Relaxed surfaces of GdBi17Te17SSe18 (Cm)

Miller indices refer to the conventional cell with roughly a = 15.9 Å, b = 12.9 Å, c = 17.7 Å, beta = 106.3°. A slab's termination, or an adsorbate's site, needn't be the most stable one. Unless it was free, the lattice is the bulk crystal's, which may come from another functional.

A (20-3) slab (34 Bi, 2 Gd, 2 S, 36 Se and 34 Te atoms, net moment 14 μB), relaxed in r2SCAN+rVV10 with the first 50 atoms held:
108
Lattice="12.9451 0 0 6.4725 25.4641 0 0 0 24.2705" pbc="T T F"
Bi 10.787 11.112 10.03
Bi 15.103 11.112 10.03
Gd 12.945 2.073 10.104
Bi 12.945 19.722 10.132
Bi 8.609 19.752 10.08
Bi 17.281 19.752 10.08
Bi 6.473 11.117 10.159
Te 4.251 7.328 10.414
Te 8.694 7.328 10.414
Te 12.945 7.305 10.426
S 12.945 24.616 10.387
Te 6.473 16.254 10.545
Te 10.78 16.176 10.649
Te 15.11 16.176 10.649
Te 8.575 24.91 10.736
Te 17.315 24.91 10.736
Se 2.14 3.83 10.995
Se 10.805 3.83 10.995
Se 6.473 3.872 10.986
Se 12.945 12.769 11.241
Se 4.307 12.809 11.258
Se 8.638 12.809 11.258
Se 6.473 21.389 11.304
Se 10.806 21.402 11.28
Se 15.084 21.402 11.28
Se 6.473 9.734 13.02
Se 10.821 9.83 12.966
Se 15.069 9.83 12.966
Se 8.621 18.63 13.191
Se 12.945 18.618 13.219
Se 17.269 18.63 13.191
Se 4.307 1.868 13.293
Se 8.638 1.868 13.293
Se 12.945 1.861 13.272
Te 4.373 6.532 13.464
Te 8.572 6.532 13.464
Te 12.945 6.33 13.581
Te 6.473 15.182 13.829
Te 10.824 15.227 13.84
Te 15.067 15.227 13.84
Te 12.945 23.946 13.751
Te 8.634 23.883 13.854
Te 17.257 23.883 13.854
Bi 4.388 11.35 14.147
Bi 8.557 11.35 14.147
Bi 12.945 11.484 14.236
Bi 6.473 20.288 14.417
Bi 10.797 20.273 14.376
Bi 15.093 20.273 14.376
Bi 6.473 3.439 14.468
Se 4.339 3.992 7.66
Se 8.606 3.992 7.66
Se 12.945 3.852 7.786
Se 10.792 12.777 7.915
Se 15.098 12.777 7.915
Se 6.473 12.76 7.971
Se 8.647 21.501 8.017
Se 12.945 21.456 8.011
Se 17.244 21.501 8.017
Te 2.11 0.649 8.215
Te 10.835 0.649 8.215
Te 6.473 0.455 8.313
Te 6.473 18.122 8.487
Te 4.356 9.405 8.585
Te 8.589 9.405 8.585
Te 12.945 9.353 8.566
Te 10.786 18.047 8.573
Te 15.104 18.047 8.573
Bi 2.049 5.456 8.859
Bi 10.896 5.456 8.859
Bi 6.473 5.642 8.973
Bi 4.323 14.405 9.11
Bi 8.622 14.405 9.11
Bi 12.945 14.436 9.155
Bi 6.473 23.077 9.226
Bi 10.845 23.074 9.199
Bi 15.045 23.074 9.199
Bi 4.302 2.285 9.705
Bi 8.643 2.285 9.705
Bi 2.139 3.499 14.549
Bi 10.806 3.499 14.549
Bi 2.175 8.115 15.024
Bi 10.77 8.115 15.024
Gd 6.473 8.018 15.234
Bi 8.635 16.97 15.296
Bi 17.256 16.97 15.296
Bi 4.346 0.15 15.351
Bi 8.599 0.15 15.351
Bi 12.945 0.124 15.364
Bi 12.945 16.97 15.352
S 12.945 4.974 15.66
Te 6.473 13.14 15.701
Te 10.739 13.179 15.708
Te 15.151 13.179 15.708
Te 12.945 22.09 15.806
Te 8.636 22.013 15.893
Te 17.254 22.013 15.893
Te 4.386 5.309 16.028
Te 8.56 5.309 16.028
Se 4.34 9.675 16.29
Se 8.605 9.675 16.29
Se 12.945 9.713 16.266
Se 6.473 18.625 16.515
Se 10.78 18.658 16.512
Se 15.11 18.658 16.512
Se 2.135 1.759 16.575
Se 6.473 1.77 16.578
Se 10.81 1.759 16.575

A (20-3) slab (34 Bi, 2 Gd, 2 S, 36 Se and 34 Te atoms, net moment 14 μB), relaxed in r2SCAN+rVV10 with the first 35 atoms held:
108
Lattice="12.9451 0 0 6.4725 25.4641 0 0 0 25.9322" pbc="T T F"
Se 2.14 3.83 10.995
Se 10.805 3.83 10.995
Se 12.945 12.769 11.241
Se 4.307 12.809 11.258
Se 8.638 12.809 11.258
Se 6.473 21.389 11.304
Se 10.806 21.402 11.28
Se 15.084 21.402 11.28
Se 6.473 9.734 13.02
Se 10.821 9.83 12.966
Se 15.069 9.83 12.966
Se 8.621 18.63 13.191
Se 12.945 18.618 13.219
Se 17.269 18.63 13.191
Se 4.307 1.868 13.293
Se 8.638 1.868 13.293
Se 12.945 1.861 13.272
Te 4.373 6.532 13.464
Te 8.572 6.532 13.464
Te 12.945 6.33 13.581
Te 6.473 15.182 13.829
Te 10.824 15.227 13.84
Te 15.067 15.227 13.84
Te 12.945 23.946 13.751
Te 8.634 23.883 13.854
Te 17.257 23.883 13.854
Bi 4.388 11.35 14.147
Bi 8.557 11.35 14.147
Bi 12.945 11.484 14.236
Bi 6.473 20.288 14.417
Bi 10.797 20.273 14.376
Bi 15.093 20.273 14.376
Bi 6.473 3.439 14.468
Bi 2.129 3.484 14.475
Bi 10.816 3.484 14.475
Se 8.691 4.031 7.617
Se 13.05 3.81 7.736
Se 6.476 12.796 7.925
Se 10.808 12.833 7.884
Se 15.12 12.809 7.895
Se 12.947 21.445 7.95
Se 8.639 21.462 7.951
Se 17.201 21.451 8.011
Te 10.834 0.688 8.143
Te 6.465 0.542 8.215
Te 2.127 0.694 8.161
Te 4.339 9.375 8.533
Te 12.935 9.375 8.49
Te 8.604 9.451 8.466
Te 10.787 18.039 8.502
Te 6.448 18.06 8.547
Te 15.112 18.03 8.551
Bi 2.333 5.237 8.765
Bi 11.104 5.429 8.849
Bi 6.77 5.779 8.979
Bi 4.344 14.43 9.129
Bi 8.621 14.444 9.141
Bi 12.975 14.463 9.163
Bi 6.465 23.009 9.169
Bi 15.046 23.038 9.153
Bi 10.852 23.07 9.193
Bi 4.221 2.59 9.431
Bi 8.618 2.279 9.629
Bi 15.118 11.104 9.962
Bi 10.825 11.152 9.959
Bi 8.629 19.736 10.008
Bi 12.946 19.709 10.04
Gd 12.941 2.048 10.06
Bi 6.478 11.126 10.057
Bi 17.252 19.746 10.165
Te 4.36 7.271 10.34
Te 13.157 7.291 10.292
Te 8.849 7.42 10.331
S 12.896 24.692 10.276
Te 6.483 16.201 10.628
Te 10.793 16.214 10.617
Te 15.129 16.19 10.644
Te 8.569 24.872 10.621
Te 17.319 24.898 10.624
Se 6.47 3.961 10.871
Bi 2.181 8.096 15.011
Bi 10.768 8.092 15.045
Bi 8.605 0.139 15.347
Gd 6.459 8.019 15.251
Bi 8.627 16.969 15.292
Bi 12.949 0.113 15.376
Bi 4.344 0.153 15.353
Bi 12.965 16.986 15.36
Bi 17.243 16.933 15.464
S 12.944 4.966 15.64
Te 6.537 13.093 15.662
Te 10.766 13.17 15.694
Te 12.928 22.105 15.816
Te 8.653 22.032 15.91
Te 17.256 22.025 15.897
Te 4.399 5.332 16.023
Te 8.578 5.344 16.007
Te 15.397 13.464 15.984
Se 4.334 9.676 16.289
Se 8.617 9.664 16.287
Se 12.937 9.727 16.254
Se 2.126 1.786 16.542
Se 10.815 1.782 16.537
Se 6.462 18.611 16.547
Se 10.78 18.66 16.511
Se 15.094 18.672 16.534
Se 6.482 1.789 16.577
Se 3.789 14.895 17.552

A (10-1) slab (34 Bi, 2 Gd, 2 S, 36 Se and 34 Te atoms, net moment 14 μB), relaxed in r2SCAN+rVV10 with the first 39 atoms held:
108
Lattice="12.9451 0 0 0 20.3472 0 0 0 29.5106" pbc="T T F"
Se 6.473 8.495 12.099
Se 2.124 8.601 12.072
Se 10.821 8.601 12.072
S 0 3.203 13.415
Se 2.139 20.214 13.445
Se 10.806 20.214 13.445
Se 6.473 20.196 13.465
Bi 2.179 6.376 13.62
Bi 10.766 6.376 13.62
Bi 4.388 9.762 13.607
Bi 8.557 9.762 13.607
Bi 0 9.869 13.728
Te 4.37 3.397 13.829
Te 8.575 3.397 13.829
Gd 6.473 6.097 13.9
Te 6.473 13.546 14.293
Te 2.122 13.587 14.315
Te 10.824 13.587 14.315
Se 0 17.023 14.595
Se 4.324 17.042 14.571
Se 8.621 17.042 14.571
Se 0 7.606 15.218
Se 4.333 7.564 15.215
Se 8.612 7.564 15.215
Te 2.221 11.092 15.562
Te 6.473 11.067 15.567
Te 10.724 11.092 15.562
Bi 2.148 18.321 16.142
Bi 10.797 18.321 16.142
Bi 4.315 14.846 16.172
Bi 8.63 14.846 16.172
Bi 6.473 18.325 16.185
Bi 0 14.818 16.298
Te 0 1.683 16.49
Te 4.312 1.595 16.574
Te 8.634 1.595 16.574
Se 2.166 5.072 16.927
Se 6.473 5.071 16.904
Se 10.779 5.072 16.927
Te 0 9.33 7.791
Se 6.473 12.6 7.942
Se 2.153 12.74 7.943
Se 10.792 12.74 7.943
Te 4.166 9.031 7.962
Te 8.779 9.031 7.962
Te 3.231 6.623 8.913
Te 9.714 6.623 8.913
Te 0 6.85 8.964
Bi 4.362 13.989 9.448
Bi 8.583 13.989 9.448
Bi 0 14.072 9.51
Bi 2.135 10.647 9.64
Bi 10.81 10.647 9.64
Bi 6.473 10.494 9.725
Te 2.166 17.718 9.898
Te 6.473 17.744 9.894
Te 10.779 17.718 9.898
Se 0 0.83 10.285
Se 4.298 0.855 10.304
Se 8.647 0.855 10.304
Se 4.368 11.967 11.209
Se 8.577 11.967 11.209
Se 0 12.057 11.25
Te 2.202 15.357 11.365
Te 6.473 15.384 11.359
Te 10.743 15.357 11.365
Te 4.215 5.298 11.53
Te 8.73 5.298 11.53
Te 0 5.085 11.742
Bi 0 18.94 11.83
Bi 4.311 18.973 11.806
Bi 8.634 18.973 11.806
Bi 2.118 2.068 11.894
Bi 6.473 2.056 11.932
Bi 10.827 2.068 11.894
Se 6.473 16.131 17.791
Se 2.152 16.17 17.816
Se 10.793 16.17 17.816
Te 0 19.711 18.009
Te 4.315 19.592 18.119
Te 8.63 19.592 18.119
Te 2.19 9.506 18.283
Te 10.755 9.506 18.283
Te 6.473 9.287 18.41
Bi 2.142 2.849 18.451
Bi 6.473 2.785 18.45
Bi 10.803 2.849 18.451
Bi 0 6.236 18.489
Bi 4.361 6.269 18.524
Bi 8.584 6.269 18.524
Se 0 12.636 18.65
Se 4.413 12.867 18.792
Se 8.532 12.867 18.792
S 6.473 7.421 20.036
Se 0 4.105 20.092
Se 4.34 4.098 20.059
Se 8.605 4.098 20.059
Bi 6.473 13.85 20.227
Bi 4.288 10.579 20.251
Bi 8.657 10.579 20.251
Gd 0 10.229 20.4
Te 2.094 7.705 20.491
Te 10.851 7.705 20.491
Bi 1.551 13.847 20.524
Bi 11.394 13.847 20.524
Se 2.023 11.615 21.913
Se 10.922 11.615 21.913
Se 6.473 11.754 21.897
